Relaxed structures from a DFT study of these cases:
- (ethylcyclopentadienyl)(pyrrolyl)ruthenium adsorbed on β-Si3N4(0001) with 6.0 OH and 6.0 NH per nm²
- the reaction O-H* + Ru(EtCp)(NC4H4) → O-Ru(EtCp)* + pyrrole (Ru(EtCp)(NC4H4) = (ethylcyclopentadienyl)(pyrrolyl)ruthenium) on β-Si3N4(0001) with 6.0 OH and 6.0 NH per nm²
- the reaction N-H* + Ru(EtCp)(NC4H4) → N-Ru(EtCp)* + pyrrole (Ru(EtCp)(NC4H4) = (ethylcyclopentadienyl)(pyrrolyl)ruthenium) on β-Si3N4(0001) with 6.0 OH and 6.0 NH per nm²

They can include metastable forms and reference structures, such as a clean host or a free molecule. Learned potentials proposed many of the starting structures, and made any amorphous part.

A slab (C11H49N61O9RuSi45), relaxed in r2SCAN+rVV10 with the first 60 atoms held:
176
Lattice="13.1581 0 0 -6.5791 11.3953 0 0 0 30" pbc="T T F"
H 10.907 0.976 6
H 6.859 1.361 6
H 1.971 1.461 6
H 4.328 4.775 6
H 0.28 5.159 6
H 8.55 5.26 6
H -2.251 8.573 6
H 6.859 8.958 6
H 1.971 9.058 6
H 4.546 1.866 6.36
H -0.657 2.727 6.36
H 9.268 3.005 6.359
H -2.033 5.664 6.36
H 5.922 6.525 6.36
H 2.69 6.803 6.359
H 4.546 9.463 6.36
H -0.657 10.323 6.36
H -3.89 10.602 6.359
N 8.772 0 7.197
Si 10.487 0.212 7.197
Si 7.731 1.378 7.197
Si 1.52 2.207 7.197
N -0.203 2.392 7.197
N 4.609 2.426 7.197
N 8.752 2.779 7.197
N 2.193 3.798 7.197
Si 3.908 4.011 7.197
Si 1.152 5.177 7.197
Si 8.099 6.006 7.197
N -1.97 6.225 7.197
N 6.376 6.19 7.197
N 2.173 6.577 7.197
N -4.386 7.597 7.197
Si -2.672 7.809 7.197
Si 7.731 8.975 7.197
Si 1.52 9.804 7.197
N -0.203 9.989 7.197
N 4.609 10.023 7.197
N -4.406 10.375 7.197
N 4.386 0 8.649
N 10.985 1.02 8.649
N 1.97 1.372 8.649
N 6.782 1.406 8.649
Si 5.059 1.591 8.649
Si -1.152 2.42 8.649
Si 9.251 3.586 8.649
N -2.193 3.798 8.649
N 4.406 4.818 8.649
N 0.203 5.205 8.649
N 8.549 5.171 8.649
Si -1.52 5.39 8.649
Si 5.427 6.218 8.649
Si 2.672 7.384 8.649
N 4.386 7.597 8.649
N -2.173 8.617 8.649
N 1.97 8.969 8.649
N 6.782 9.003 8.649
Si 5.059 9.188 8.649
Si -1.152 10.017 8.649
Si -3.908 11.183 8.649
Si 10.484 0.202 10.097
Si 7.738 1.391 10.098
Si 1.505 2.211 10.096
N -0.221 2.392 10.101
N 4.611 2.409 10.099
N 8.762 2.792 10.1
N 2.193 3.801 10.121
Si 3.913 3.999 10.099
Si 1.161 5.192 10.101
Si 8.084 6.007 10.097
N -1.963 6.205 10.103
N 6.359 6.196 10.099
N 2.19 6.59 10.101
N -4.382 7.594 10.117
Si -2.663 7.793 10.097
Si 7.741 8.982 10.097
Si 1.503 9.804 10.099
N -0.222 9.994 10.1
N 4.616 10.012 10.099
N -4.393 10.386 10.101
N 2.186 11.393 10.114
N 10.954 1.017 11.544
N 1.964 1.383 11.541
N 6.795 1.436 11.548
N 8.521 5.172 11.549
N -2.162 8.592 11.549
N 6.803 9.008 11.545
Si 5.074 1.588 11.561
Si -1.166 2.397 11.566
Si 9.248 3.602 11.562
N 4.421 4.795 11.55
N 0.223 5.229 11.554
Si -1.496 5.381 11.567
Si 5.414 6.211 11.561
Si 2.669 7.405 11.566
N 1.937 8.969 11.551
Si 5.083 9.196 11.567
Si -1.161 10.001 11.564
Si -3.915 11.202 11.562
N -2.192 3.798 11.664
N 4.389 7.603 11.663
N -2.193 11.393 11.668
N -0.147 2.391 12.936
N 4.576 10.079 12.935
Si 10.459 0.228 13.011
Si 7.724 1.364 13.015
Si 1.539 2.221 13.005
N 4.568 2.444 12.971
N 8.756 2.74 12.977
Si 3.895 4.023 13.016
Si 1.149 5.152 13.025
Si 8.116 6.02 13.008
N -2.008 6.242 12.972
N 6.412 6.225 12.971
N 2.183 6.528 12.969
Si -2.687 7.816 13.01
Si 7.72 8.961 13.015
Si 1.545 9.813 13.019
N -0.168 10.011 12.974
N -4.409 10.338 12.98
N 8.755 0.006 13.127
N -4.383 7.599 13.134
N 2.201 3.799 13.154
H 4.085 1.823 13.62
H 9.524 2.657 13.642
H -2.465 5.619 13.636
H 2.951 6.443 13.633
H 6.098 6.93 13.636
H -3.623 10.221 13.62
H -0.464 10.741 13.623
H -0.577 2.822 13.747
H 4.422 9.487 13.743
H 1.887 0.426 14.183
H 6 1.963 14.211
H 8.451 4.239 14.228
H 5.276 5.204 14.237
H 1.866 8.035 14.24
H -1.316 9.015 14.21
O 10.885 1.085 14.337
O 6.737 1.337 14.318
O 2.071 1.376 14.305
O 4.363 4.883 14.325
O 0.189 5.142 14.343
O 8.631 5.191 14.321
H -0.542 5.774 14.259
O -2.229 8.69 14.316
O 6.74 8.888 14.307
O 2.041 8.985 14.336
H 11.693 0.772 14.772
H 6.567 9.714 14.817
H 8.46 7.896 15.991
H 6.905 6.039 16.092
N 6.169 10.977 16.068
H 1.016 1.17 16.332
H 5.67 7.285 16.291
H 4.587 9.621 16.606
C 0.285 0.536 16.809
C 6.124 6.409 16.76
H -3.064 9.857 16.804
H 5.364 5.633 16.851
C -4.651 8.296 16.993
C 5.282 10.371 16.952
C -3.791 9.352 17.421
Ru 7.297 9.991 17.659
C 6.702 6.766 18.123
C 7.699 7.882 18.096
C -0.176 0.549 18.152
C 5.395 10.945 18.243
H 7.192 5.882 18.549
H 5.9 7.031 18.818
C -4.064 9.606 18.798
H 0.17 1.199 18.939
H 4.816 10.679 19.113
C 8.062 8.707 19.211
H -3.586 10.351 19.416
H 7.63 8.648 20.2

A slab (C11H49N61O9RuSi45), relaxed in r2SCAN+rVV10 with the first 60 atoms held:
176
Lattice="13.1581 0 0 -6.5791 11.3953 0 0 0 30" pbc="T T F"
H 10.907 0.976 6
H 6.859 1.361 6
H 1.971 1.461 6
H 4.328 4.775 6
H 0.28 5.159 6
H 8.55 5.26 6
H -2.251 8.573 6
H 6.859 8.958 6
H 1.971 9.058 6
H 4.546 1.866 6.36
H -0.657 2.727 6.36
H 9.268 3.005 6.359
H -2.033 5.664 6.36
H 5.922 6.525 6.36
H 2.69 6.803 6.359
H 4.546 9.463 6.36
H -0.657 10.323 6.36
H -3.89 10.602 6.359
N 8.772 0 7.197
Si 10.487 0.212 7.197
Si 7.731 1.378 7.197
Si 1.52 2.207 7.197
N -0.203 2.392 7.197
N 4.609 2.426 7.197
N 8.752 2.779 7.197
N 2.193 3.798 7.197
Si 3.908 4.011 7.197
Si 1.152 5.177 7.197
Si 8.099 6.006 7.197
N -1.97 6.225 7.197
N 6.376 6.19 7.197
N 2.173 6.577 7.197
N -4.386 7.597 7.197
Si -2.672 7.809 7.197
Si 7.731 8.975 7.197
Si 1.52 9.804 7.197
N -0.203 9.989 7.197
N 4.609 10.023 7.197
N -4.406 10.375 7.197
N 4.386 0 8.649
N 10.985 1.02 8.649
N 1.97 1.372 8.649
N 6.782 1.406 8.649
Si 5.059 1.591 8.649
Si -1.152 2.42 8.649
Si 9.251 3.586 8.649
N -2.193 3.798 8.649
N 4.406 4.818 8.649
N 0.203 5.205 8.649
N 8.549 5.171 8.649
Si -1.52 5.39 8.649
Si 5.427 6.218 8.649
Si 2.672 7.384 8.649
N 4.386 7.597 8.649
N -2.173 8.617 8.649
N 1.97 8.969 8.649
N 6.782 9.003 8.649
Si 5.059 9.188 8.649
Si -1.152 10.017 8.649
Si -3.908 11.183 8.649
Si 10.495 0.197 10.097
Si 7.741 1.384 10.097
Si 1.504 2.208 10.101
N -0.222 2.399 10.1
N 4.616 2.414 10.1
N 8.765 2.788 10.101
N 2.188 3.797 10.117
Si 3.908 3.999 10.097
Si 1.159 5.189 10.098
Si 8.082 6.008 10.097
N -1.97 6.206 10.099
N 6.357 6.194 10.101
N 2.183 6.59 10.099
N -4.387 7.597 10.123
Si -2.666 7.797 10.098
Si 7.741 8.991 10.099
Si 1.505 9.805 10.096
N -0.22 9.992 10.099
N 4.617 10.005 10.102
N -4.39 10.39 10.102
N 2.197 11.392 10.114
N 10.998 0.996 11.548
N 6.805 1.407 11.544
N 4.383 4.816 11.541
N 0.214 5.231 11.548
N 8.524 5.173 11.546
N 1.943 8.971 11.546
N 1.94 1.375 11.553
Si 5.086 1.599 11.568
Si -1.161 2.406 11.565
Si 9.239 3.599 11.565
Si -1.506 5.384 11.561
Si 5.409 6.201 11.564
Si 2.666 7.401 11.562
N -2.161 8.594 11.55
N 6.802 9.027 11.552
Si 5.082 9.183 11.565
Si -1.164 10.009 11.563
Si -3.908 11.207 11.567
N 4.391 0.006 11.663
N 10.961 3.795 11.669
N 4.386 7.6 11.666
N 4.582 2.492 12.93
Si 10.472 0.22 13.009
Si 7.714 1.354 13.022
Si 1.548 2.219 13.025
N -0.165 2.419 12.971
N 8.745 2.735 12.986
Si 3.88 4.03 13.011
Si 1.142 5.165 13.017
Si 8.113 6.018 13.008
N -2.016 6.242 12.969
N 6.415 6.207 12.96
N 2.17 6.542 12.974
Si -2.688 7.821 13.014
Si 7.732 8.957 13.02
Si 1.539 9.816 13.007
N -0.166 10.016 12.972
N 4.577 10.042 12.974
N -4.396 10.33 12.971
N 2.18 3.809 13.142
N 2.201 11.393 13.126
N -4.385 7.596 13.153
H 9.535 2.61 13.62
H -0.465 3.143 13.624
H -2.494 5.621 13.622
H 2.948 6.434 13.627
H 4.104 9.42 13.63
H -3.628 10.246 13.636
H -0.472 10.728 13.636
H 6.075 6.865 13.659
H 4.512 1.927 13.767
H 1.859 0.439 14.248
H 11.841 1.418 14.218
H 8.483 4.208 14.15
H -0.579 5.766 14.217
H 1.888 8.034 14.222
H -1.314 9.005 14.241
H 6.023 9.559 14.239
O 10.927 1.095 14.316
O 6.724 1.253 14.294
O 2.034 1.389 14.342
O 4.288 4.905 14.331
O 0.155 5.136 14.318
O 8.643 5.161 14.299
O -2.227 8.682 14.323
O 6.756 8.927 14.328
O 2.064 8.987 14.317
H 5.239 5.046 14.413
H 6.555 2.053 14.878
H 8.476 0.164 16.113
N 6.177 3.134 16.093
H 0.326 9.714 16.119
H 7.609 4.727 16.301
H -0.91 10.962 16.297
H 4.562 1.831 16.655
C 6.859 4.125 16.79
H -1.245 9.301 16.812
C -0.478 10.074 16.765
H 10.074 2.115 17.025
C 5.256 2.593 16.978
C 8.481 0.55 17.122
C 9.322 1.6 17.602
Ru 7.245 2.23 17.751
C 6.363 4.221 18.117
C 7.626 0.122 18.186
C 5.34 3.239 18.238
C 0.05 10.402 18.155
H 0.522 9.508 18.581
H -0.778 10.655 18.825
H 6.695 4.914 18.874
C 8.989 1.837 18.97
H 4.733 3.033 19.104
C 7.941 0.931 19.327
H 9.441 2.572 19.618
H 7.468 0.858 20.295

A slab (C11H49N61O9RuSi45), relaxed in r2SCAN+rVV10 with the first 60 atoms held:
176
Lattice="13.1581 0 0 -6.5791 11.3953 0 0 0 30" pbc="T T F"
H 10.907 0.976 6
H 6.859 1.361 6
H 1.971 1.461 6
H 4.328 4.775 6
H 0.28 5.159 6
H 8.55 5.26 6
H -2.251 8.573 6
H 6.859 8.958 6
H 1.971 9.058 6
H 4.546 1.866 6.36
H -0.657 2.727 6.36
H 9.268 3.005 6.359
H -2.033 5.664 6.36
H 5.922 6.525 6.36
H 2.69 6.803 6.359
H 4.546 9.463 6.36
H -0.657 10.323 6.36
H -3.89 10.602 6.359
N 8.772 0 7.197
Si 10.487 0.212 7.197
Si 7.731 1.378 7.197
Si 1.52 2.207 7.197
N -0.203 2.392 7.197
N 4.609 2.426 7.197
N 8.752 2.779 7.197
N 2.193 3.798 7.197
Si 3.908 4.011 7.197
Si 1.152 5.177 7.197
Si 8.099 6.006 7.197
N -1.97 6.225 7.197
N 6.376 6.19 7.197
N 2.173 6.577 7.197
N -4.386 7.597 7.197
Si -2.672 7.809 7.197
Si 7.731 8.975 7.197
Si 1.52 9.804 7.197
N -0.203 9.989 7.197
N 4.609 10.023 7.197
N -4.406 10.375 7.197
N 4.386 0 8.649
N 10.985 1.02 8.649
N 1.97 1.372 8.649
N 6.782 1.406 8.649
Si 5.059 1.591 8.649
Si -1.152 2.42 8.649
Si 9.251 3.586 8.649
N -2.193 3.798 8.649
N 4.406 4.818 8.649
N 0.203 5.205 8.649
N 8.549 5.171 8.649
Si -1.52 5.39 8.649
Si 5.427 6.218 8.649
Si 2.672 7.384 8.649
N 4.386 7.597 8.649
N -2.173 8.617 8.649
N 1.97 8.969 8.649
N 6.782 9.003 8.649
Si 5.059 9.188 8.649
Si -1.152 10.017 8.649
Si -3.908 11.183 8.649
Si 10.494 0.197 10.098
Si 7.741 1.389 10.097
Si 1.509 2.212 10.102
N -0.218 2.398 10.098
N 4.619 2.416 10.098
N 8.766 2.79 10.099
N 2.193 3.804 10.119
Si 3.913 4 10.098
Si 1.159 5.191 10.098
Si 8.083 6.008 10.098
N -1.964 6.21 10.098
N 6.357 6.19 10.099
N 2.183 6.592 10.1
N -4.383 7.594 10.118
Si -2.664 7.798 10.102
Si 7.738 8.982 10.098
Si 1.501 9.806 10.098
N -0.223 9.994 10.102
N 4.614 10.004 10.1
N -4.396 10.386 10.102
N 2.194 11.394 10.121
N 10.998 0.994 11.549
N 6.791 8.97 11.539
N 4.385 0.011 11.65
N 1.959 1.396 11.554
N 6.805 1.426 11.552
Si 5.082 1.59 11.558
Si -1.162 2.407 11.559
Si 9.247 3.606 11.559
N 4.41 4.799 11.55
N 0.219 5.23 11.551
N 8.516 5.172 11.551
Si -1.504 5.389 11.562
Si 5.413 6.206 11.562
Si 2.661 7.404 11.563
N -2.168 8.597 11.557
N 1.939 8.973 11.552
Si 5.082 9.175 11.558
Si -1.174 10.01 11.566
Si -3.921 11.206 11.568
N -2.192 3.799 11.657
N 4.379 7.594 11.664
N -4.446 10.333 12.927
Si 10.479 0.217 13.013
Si 7.741 1.361 13.014
Si 1.535 2.211 13.029
N -0.168 2.428 12.965
N 4.585 2.46 12.957
N 8.769 2.735 12.97
Si 3.89 4.023 13.015
Si 1.15 5.16 13.018
Si 8.113 6.016 13.017
N -2.029 6.243 12.96
N 6.406 6.215 12.975
N 2.179 6.535 12.973
Si -2.695 7.834 13.031
Si 7.731 8.961 13.011
Si 1.534 9.818 13.016
N -0.169 10.027 12.971
N 4.573 10.035 12.965
N 8.78 0 13.149
N 2.193 3.803 13.16
N 8.766 7.596 13.156
H 9.546 2.634 13.622
H -0.472 3.148 13.62
H -2.494 5.621 13.62
H 2.957 6.435 13.625
H 6.109 6.945 13.623
H 4.107 9.414 13.625
H -0.482 10.731 13.638
H 4.248 1.842 13.691
H -4.347 10.87 13.786
H 11.868 1.401 14.206
H 8.458 4.22 14.211
H 5.271 5.211 14.213
H -0.579 5.77 14.205
H 1.872 8.026 14.216
H -1.252 8.943 14.211
H 6.031 9.585 14.227
O 10.953 1.084 14.316
O 1.931 1.308 14.308
O 6.786 1.328 14.339
H 6.085 1.995 14.321
O 4.362 4.88 14.327
O 0.158 5.143 14.316
O 8.627 5.172 14.319
O 6.759 8.949 14.328
O 2.049 8.978 14.319
O -2.16 8.625 14.353
H 2.667 1.523 14.959
H -2.38 10.715 15.412
N 3.981 1.408 15.919
H 0.249 0.604 16.032
C 4.459 0.113 16.1
H -0.649 2.929 16.051
H 1.078 2.955 16.407
C 0.106 2.623 16.776
C 0.077 1.115 16.983
C 4.503 2.174 16.951
H 4.298 3.232 17.001
C 5.312 0.063 17.231
H 12.235 0.812 17.317
H -5.238 9.881 17.324
H -0.74 10.592 17.596
H -0.108 3.161 17.702
Ru 3.262 0.614 17.813
C 5.34 1.378 17.775
C 1.069 0.607 17.979
C -5.005 10.663 18.033
H 5.893 1.713 18.637
C 1.635 1.319 19.083
C -4.144 10.547 19.166
H 1.462 2.357 19.319
H -3.609 9.661 19.47
C 2.477 0.426 19.815
H 3.041 0.667 20.702

A slab (C11H49N61O9RuSi45), relaxed in r2SCAN+rVV10 with the first 60 atoms held:
176
Lattice="13.1581 0 0 -6.5791 11.3953 0 0 0 30" pbc="T T F"
H 10.907 0.976 6
H 6.859 1.361 6
H 1.971 1.461 6
H 4.328 4.775 6
H 0.28 5.159 6
H 8.55 5.26 6
H -2.251 8.573 6
H 6.859 8.958 6
H 1.971 9.058 6
H 4.546 1.866 6.36
H -0.657 2.727 6.36
H 9.268 3.005 6.359
H -2.033 5.664 6.36
H 5.922 6.525 6.36
H 2.69 6.803 6.359
H 4.546 9.463 6.36
H -0.657 10.323 6.36
H -3.89 10.602 6.359
N 8.772 0 7.197
Si 10.487 0.212 7.197
Si 7.731 1.378 7.197
Si 1.52 2.207 7.197
N -0.203 2.392 7.197
N 4.609 2.426 7.197
N 8.752 2.779 7.197
N 2.193 3.798 7.197
Si 3.908 4.011 7.197
Si 1.152 5.177 7.197
Si 8.099 6.006 7.197
N -1.97 6.225 7.197
N 6.376 6.19 7.197
N 2.173 6.577 7.197
N -4.386 7.597 7.197
Si -2.672 7.809 7.197
Si 7.731 8.975 7.197
Si 1.52 9.804 7.197
N -0.203 9.989 7.197
N 4.609 10.023 7.197
N -4.406 10.375 7.197
N 4.386 0 8.649
N 10.985 1.02 8.649
N 1.97 1.372 8.649
N 6.782 1.406 8.649
Si 5.059 1.591 8.649
Si -1.152 2.42 8.649
Si 9.251 3.586 8.649
N -2.193 3.798 8.649
N 4.406 4.818 8.649
N 0.203 5.205 8.649
N 8.549 5.171 8.649
Si -1.52 5.39 8.649
Si 5.427 6.218 8.649
Si 2.672 7.384 8.649
N 4.386 7.597 8.649
N -2.173 8.617 8.649
N 1.97 8.969 8.649
N 6.782 9.003 8.649
Si 5.059 9.188 8.649
Si -1.152 10.017 8.649
Si -3.908 11.183 8.649
N 8.771 0 10.118
Si 10.492 0.199 10.097
Si 7.74 1.392 10.099
Si 1.502 2.209 10.1
N -0.223 2.396 10.103
N 4.614 2.407 10.101
N 8.763 2.793 10.1
N 2.192 3.798 10.122
Si 3.913 3.995 10.098
Si 1.16 5.189 10.098
Si 8.085 6.008 10.1
N -1.966 6.207 10.101
N 6.359 6.194 10.098
N 2.188 6.587 10.096
N -4.386 7.598 10.119
Si -2.665 7.794 10.099
Si 7.742 8.989 10.098
Si 1.503 9.806 10.097
N -0.223 9.994 10.101
N 4.612 10.006 10.097
N -4.392 10.39 10.102
N 10.996 0.99 11.55
N 1.938 8.968 11.547
N 6.801 9.03 11.548
N 1.937 1.38 11.556
N 6.803 1.43 11.553
Si 5.082 1.587 11.565
Si -1.167 2.405 11.57
Si 9.244 3.607 11.565
N 10.963 3.797 11.648
N 4.418 4.788 11.55
N 0.222 5.232 11.55
N 8.519 5.177 11.555
Si -1.502 5.381 11.564
Si 5.413 6.201 11.559
Si 2.669 7.402 11.555
N 4.388 7.595 11.648
N -2.162 8.585 11.554
Si 5.08 9.18 11.555
Si -1.168 9.999 11.565
Si -3.915 11.207 11.565
N 4.386 0.001 11.663
Si 10.471 0.208 13.008
Si 7.745 1.362 13.016
Si 1.521 2.223 13.023
N -0.178 2.428 12.977
N 4.571 2.441 12.973
N 8.768 2.735 12.97
Si 3.893 4.017 13.019
Si 1.16 5.164 13.014
Si 8.106 6.019 13.02
N -2.019 6.227 12.976
N 6.404 6.225 12.967
N 2.2 6.528 12.959
Si -2.691 7.808 13.021
Si 7.732 8.962 13.016
Si 1.531 9.808 13.013
N -0.173 10.014 12.972
N 4.563 10.025 12.963
N -4.396 10.335 12.973
N 8.768 7.601 13.143
N 2.191 11.385 13.134
N 2.194 3.799 13.156
H 4.101 1.819 13.631
H 9.53 2.699 13.65
H -2.472 5.596 13.642
H 2.973 6.435 13.618
H 6.097 6.939 13.627
H 4.087 9.406 13.62
H -3.619 10.23 13.626
H -0.471 10.735 13.629
H -0.533 3.074 13.686
H 1.883 0.432 14.223
H 5.272 5.199 14.239
H -0.583 5.763 14.157
H 1.874 8.022 14.229
H -1.312 8.995 14.234
H 5.996 9.556 14.195
O 10.877 1.026 14.343
O 6.768 1.324 14.327
O 2.054 1.384 14.321
H 6.04 1.963 14.251
H 8.481 4.27 14.325
O 4.357 4.884 14.322
O 0.187 5.188 14.316
O 8.612 5.228 14.347
O -2.226 8.677 14.323
O 6.741 8.941 14.315
O 2.052 8.973 14.317
H 11.739 1.452 14.4
N 10.818 3.616 15.673
H 9.36 2.054 15.942
H -0.093 0.441 16.094
H -1.149 5.313 16.233
C 9.869 2.894 16.389
H 3.75 11.053 16.425
C -1.903 4.607 16.538
H 5.073 9.884 16.481
H 1.407 2.609 16.625
C -0.099 1 17.018
C 4.245 10.311 17.053
C 0.702 2.15 17.302
H 3.539 9.506 17.258
Ru -1.398 2.703 17.424
C 9.694 3.429 17.692
C -2.57 4.53 17.79
C 12.254 0.701 18.161
C 4.747 10.936 18.348
H 9.014 3.069 18.447
C 0.398 2.572 18.629
H -2.425 5.183 18.635
H 5.27 10.175 18.94
H 3.901 11.263 18.959
H 0.828 3.42 19.141
C -0.598 1.69 19.152
H 12.116 1.745 20.135

A slab (C11H49N61O9RuSi45), relaxed in r2SCAN+rVV10 with the first 60 atoms held:
176
Lattice="13.1581 0 0 -6.5791 11.3953 0 0 0 30" pbc="T T F"
H 10.907 0.976 6
H 6.859 1.361 6
H 1.971 1.461 6
H 4.328 4.775 6
H 0.28 5.159 6
H 8.55 5.26 6
H -2.251 8.573 6
H 6.859 8.958 6
H 1.971 9.058 6
H 4.546 1.866 6.36
H -0.657 2.727 6.36
H 9.268 3.005 6.359
H -2.033 5.664 6.36
H 5.922 6.525 6.36
H 2.69 6.803 6.359
H 4.546 9.463 6.36
H -0.657 10.323 6.36
H -3.89 10.602 6.359
N 8.772 0 7.197
Si 10.487 0.212 7.197
Si 7.731 1.378 7.197
Si 1.52 2.207 7.197
N -0.203 2.392 7.197
N 4.609 2.426 7.197
N 8.752 2.779 7.197
N 2.193 3.798 7.197
Si 3.908 4.011 7.197
Si 1.152 5.177 7.197
Si 8.099 6.006 7.197
N -1.97 6.225 7.197
N 6.376 6.19 7.197
N 2.173 6.577 7.197
N -4.386 7.597 7.197
Si -2.672 7.809 7.197
Si 7.731 8.975 7.197
Si 1.52 9.804 7.197
N -0.203 9.989 7.197
N 4.609 10.023 7.197
N -4.406 10.375 7.197
N 4.386 0 8.649
N 10.985 1.02 8.649
N 1.97 1.372 8.649
N 6.782 1.406 8.649
Si 5.059 1.591 8.649
Si -1.152 2.42 8.649
Si 9.251 3.586 8.649
N -2.193 3.798 8.649
N 4.406 4.818 8.649
N 0.203 5.205 8.649
N 8.549 5.171 8.649
Si -1.52 5.39 8.649
Si 5.427 6.218 8.649
Si 2.672 7.384 8.649
N 4.386 7.597 8.649
N -2.173 8.617 8.649
N 1.97 8.969 8.649
N 6.782 9.003 8.649
Si 5.059 9.188 8.649
Si -1.152 10.017 8.649
Si -3.908 11.183 8.649
Si 10.493 0.199 10.096
Si 7.738 1.386 10.101
Si 1.505 2.208 10.101
N -0.221 2.401 10.098
N 4.616 2.411 10.1
N 8.762 2.79 10.102
N 2.191 3.798 10.121
Si 3.911 3.997 10.096
Si 1.159 5.189 10.099
Si 8.083 6.008 10.099
N -1.969 6.206 10.1
N 6.358 6.197 10.099
N 2.184 6.59 10.099
N -4.386 7.597 10.123
Si -2.665 7.796 10.099
Si 7.741 8.99 10.099
Si 1.505 9.806 10.096
N -0.22 9.992 10.099
N 4.616 10.007 10.1
N -4.391 10.39 10.102
N 2.195 11.394 10.114
N 11 0.997 11.544
N 4.396 4.812 11.537
N 1.945 8.972 11.546
N 1.94 1.376 11.554
N 6.802 1.414 11.553
Si 5.081 1.594 11.57
Si -1.163 2.409 11.561
Si 9.235 3.601 11.567
N 0.215 5.229 11.55
N 8.517 5.174 11.553
Si -1.506 5.384 11.563
Si 5.41 6.207 11.559
Si 2.665 7.403 11.56
N -2.162 8.59 11.551
N 6.802 9.026 11.552
Si 5.082 9.186 11.563
Si -1.163 10.004 11.563
Si -3.909 11.206 11.568
N 4.39 0.001 11.662
N 10.957 3.797 11.667
N 4.385 7.602 11.662
N 4.579 2.478 12.935
Si 10.474 0.223 13.005
Si 7.714 1.354 13.03
Si 1.543 2.218 13.025
N -0.165 2.43 12.964
N 8.741 2.738 12.986
Si 3.889 4.025 13.002
Si 1.148 5.162 13.017
Si 8.109 6.018 13.017
N -2.018 6.239 12.971
N 6.407 6.224 12.966
N 2.174 6.539 12.97
Si -2.688 7.82 13.018
Si 7.734 8.959 13.019
Si 1.542 9.818 13.009
N -0.165 10.008 12.97
N 4.577 10.043 12.972
N -4.396 10.331 12.972
N 8.782 0.001 13.118
N 2.19 3.807 13.154
N -4.386 7.596 13.157
H 9.529 2.621 13.625
H -0.47 3.146 13.623
H -2.487 5.617 13.629
H 2.952 6.436 13.623
H 6.098 6.937 13.626
H 4.098 9.423 13.625
H -3.631 10.254 13.641
H -0.452 10.744 13.617
H 4.405 1.924 13.773
H 11.851 1.42 14.207
H 8.457 4.212 14.178
H 5.265 5.191 14.241
H -0.566 5.768 14.233
H 1.882 8.039 14.232
H -1.302 9.017 14.197
H 6.017 9.559 14.228
H 1.839 0.438 14.261
O 10.938 1.097 14.306
O 6.802 1.18 14.348
O 2.009 1.389 14.345
O 4.337 4.912 14.305
O 0.166 5.135 14.323
O 8.614 5.165 14.318
O -2.21 8.686 14.318
O 6.749 8.926 14.322
O 2.068 8.99 14.317
H 6.096 1.731 14.761
N 4.77 1.836 15.947
H 8.719 2.208 15.883
H 3.622 3.635 16.153
H 3.054 11.374 16.4
H -1.039 11.297 16.469
C 3.933 2.714 16.619
H 7.513 4.506 16.58
H 7.919 0.029 16.819
C 4.947 0.746 16.785
C 8.916 1.943 16.925
C 8.902 0.429 17.071
H 9.921 2.324 17.149
C 7.349 3.944 17.489
Ru 5.75 2.496 17.776
C 7.935 2.669 17.789
C 3.568 2.181 17.882
C 4.219 0.92 17.991
H 9.145 0.122 18.091
H 2.917 2.643 18.606
C 6.541 4.349 18.59
H 5.97 5.262 18.658
H 4.162 0.223 18.812
C 7.468 2.291 19.087
H 7.716 1.378 19.605
C 6.605 3.319 19.579
H 6.1 3.322 20.533
